Relaxed surfaces of Tm5S7 (C2/m)

Miller indices refer to the conventional cell with roughly a = 12.6 Å, b = 3.7 Å, c = 11.4 Å, beta = 104.8°. A slab's termination, or an adsorbate's site, needn't be the most stable one. Unless it was free, the lattice is the bulk crystal's, which may come from another functional.

A (001) slab (7 S and 5 Tm atoms), relaxed in r2SCAN+rVV10 with the first 4 atoms held:
12
Lattice="3.7224 0 0 -1.8612 6.2707 0 0 0 24.8001" pbc="T T F"
S 0 4.259 10.893
S 0 1.126 12.41
Tm 1.861 3.046 12.712
S 0 4.424 14.212
S 1.861 4.785 7.723
Tm 0 3.186 8.509
S 1.861 1.424 9.143
Tm 1.861 6.059 10.036
Tm 1.861 6.254 14.881
S 1.861 1.747 15.575
Tm 0 3.397 16.548
S 1.861 5.039 17.278

A (001) slab (7 S and 5 Tm atoms), relaxed in r2SCAN+rVV10 with the first 4 atoms held:
12
Lattice="3.7224 0 0 -1.8612 6.2707 0 0 0 24.8162" pbc="T T F"
S 1.861 5.145 10.588
S 1.861 2.011 12.105
Tm 0 0.196 12.863
S 0 4.837 13.726
S 0 4.548 7.574
Tm 1.861 6.168 8.237
S 1.861 1.771 8.712
Tm 0 3.272 9.943
Tm 1.861 3.102 14.586
S 0 1.355 15.392
Tm 0 5.849 16.152
S 1.861 4.289 16.979

A (101) slab (21 S and 15 Tm atoms), relaxed in r2SCAN+rVV10 with the first 12 atoms held:
36
Lattice="3.7224 0 0 0 18.9428 0 0 0 25.6652" pbc="T T F"
S 1.861 17.771 11.297
S 0 2.294 11.559
S 0 5.725 12.148
Tm 1.861 7.643 12.587
Tm 1.861 15.262 12.744
Tm 0 0 12.833
S 0 9.471 12.833
Tm 1.861 3.681 12.922
Tm 1.861 11.3 13.079
S 0 13.217 13.517
S 0 16.648 14.106
S 1.861 1.172 14.368
S 1.861 16.187 7.816
S 0 12.19 7.904
S 1.861 0.703 8.514
S 1.861 4.459 8.868
Tm 1.861 13.813 8.883
Tm 0 2.476 8.992
Tm 0 17.417 9.178
Tm 0 6.233 9.584
S 1.861 8.22 9.671
Tm 0 10.322 9.754
S 1.861 11.868 10.681
S 0 14.987 10.662
S 0 3.955 15.003
S 1.861 7.075 14.984
Tm 0 8.621 15.911
S 1.861 10.723 15.994
Tm 0 12.71 16.082
Tm 0 1.526 16.487
Tm 0 16.467 16.673
Tm 1.861 5.13 16.783
S 1.861 14.484 16.797
S 1.861 18.24 17.151
S 1.861 2.755 17.849
S 0 6.752 17.761

A (31-1) slab (28 S and 20 Tm atoms), relaxed in r2SCAN+rVV10:
48
Lattice="8.3962 0 0 3.7787 11.0514 0 0 0 25.481" pbc="T T F"
S 5.115 2.508 7.402
Tm 2.565 2.517 8.242
S 8.592 4.095 8.32
S 8.657 0.826 8.362
Tm 6.004 4.733 8.473
S 3.418 5.343 8.467
Tm 6.008 0.378 8.657
S 7.18 10.9 8.766
Tm 9.465 6.548 8.934
S 6.827 7.288 8.869
S 10.672 8.965 9.234
Tm 4.949 9.516 9.43
Tm 8.31 2.459 10.612
S 2.57 2.772 10.763
S 6.129 4.28 11.035
S 6.092 0.992 11.171
Tm 3.571 5.15 11.156
Tm 3.482 0.406 11.385
S 9.555 6.082 11.405
Tm 7.044 6.834 11.562
S 4.631 10.943 11.583
S 4.479 7.653 11.667
Tm 10.78 9.442 12.039
S 8.117 9.15 12.224
S 8.473 2.999 13.257
Tm 5.811 2.707 13.442
S 3.715 4.496 13.814
S 3.563 1.206 13.898
Tm 9.547 5.315 13.919
Tm 0.933 0.691 14.096
S 7.035 6.067 14.076
S 6.72 0.106 14.31
Tm 4.624 6.999 14.325
S 10.461 7.869 14.447
S 5.624 9.377 14.718
Tm 8.28 9.689 14.869
Tm 3.245 2.633 16.051
S 5.919 3.184 16.247
Tm 7.125 5.601 16.547
S 9.764 4.861 16.612
S 1.014 1.249 16.716
Tm 6.804 0.719 16.824
S 4.776 6.806 17.014
Tm 10.586 7.416 17.008
S 4.155 0.272 17.119
S 7.999 8.054 17.161
Tm 5.629 9.632 17.239
S 11.476 9.641 18.079

A (20-3) slab (42 S and 30 Tm atoms), relaxed in r2SCAN+rVV10 with the first 26 atoms held:
72
Lattice="7.4447 0 0 1.8612 19.3797 0 0 0 25.9942" pbc="T T F"
S 1.861 16.172 11.215
S 5.584 16.172 11.215
S 3.722 12.926 11.487
S 7.445 12.926 11.487
S 1.861 9.483 12.022
S 5.584 9.483 12.022
S 1.861 5.745 12.415
S 5.584 5.745 12.415
Tm 3.722 7.732 12.866
Tm 7.445 7.732 12.866
Tm 3.722 15.322 12.852
Tm 7.445 15.322 12.852
Tm 3.722 3.903 12.997
Tm 7.445 3.903 12.997
Tm 3.722 0.074 13.128
Tm 7.445 0.074 13.128
Tm 1.861 11.864 13.142
Tm 5.584 11.864 13.142
S 1.861 2.061 13.58
S 5.584 2.061 13.58
S 3.722 17.703 13.972
S 7.445 17.703 13.972
S 1.861 14.259 14.508
S 5.584 14.259 14.508
S 3.722 11.014 14.779
S 7.445 11.014 14.779
S 1.854 18.193 8.035
S 5.59 18.193 8.035
S 5.584 2.559 8.076
S 3.722 14.536 8.337
S 7.445 14.492 8.291
S 3.714 10.922 8.8
S 7.454 10.916 8.803
Tm 7.445 16.88 9.33
Tm 3.866 1.005 9.359
Tm 7.301 1.005 9.359
Tm 1.867 13.024 9.398
Tm 5.578 13.028 9.398
Tm 3.722 16.964 9.373
S 3.778 7.166 9.495
S 7.39 7.166 9.499
Tm 1.861 9.147 9.472
Tm 5.584 9.175 9.467
Tm 5.584 4.872 9.692
Tm 1.862 5.403 9.925
S 3.526 3.451 10.425
S 7.642 3.451 10.425
S 1.861 0.068 10.98
S 7.445 19.364 11.04
S 1.861 7.738 15.015
S 5.584 7.822 14.954
S 3.525 4.355 15.569
S 7.641 4.355 15.569
Tm 1.861 2.404 16.069
Tm 5.583 2.934 16.302
S 3.777 0.641 16.496
S 7.39 0.64 16.499
Tm 3.723 18.039 16.522
Tm 7.444 18.011 16.527
Tm 3.866 6.801 16.635
Tm 7.301 6.802 16.635
Tm 1.861 10.222 16.621
Tm 3.717 14.162 16.596
Tm 7.451 14.158 16.596
Tm 5.583 10.306 16.664
S 1.87 16.264 17.194
S 5.575 16.27 17.192
S 1.861 12.65 17.657
S 5.584 12.694 17.703
S 5.583 5.247 17.918
S 3.729 8.993 17.959
S 7.438 8.993 17.959
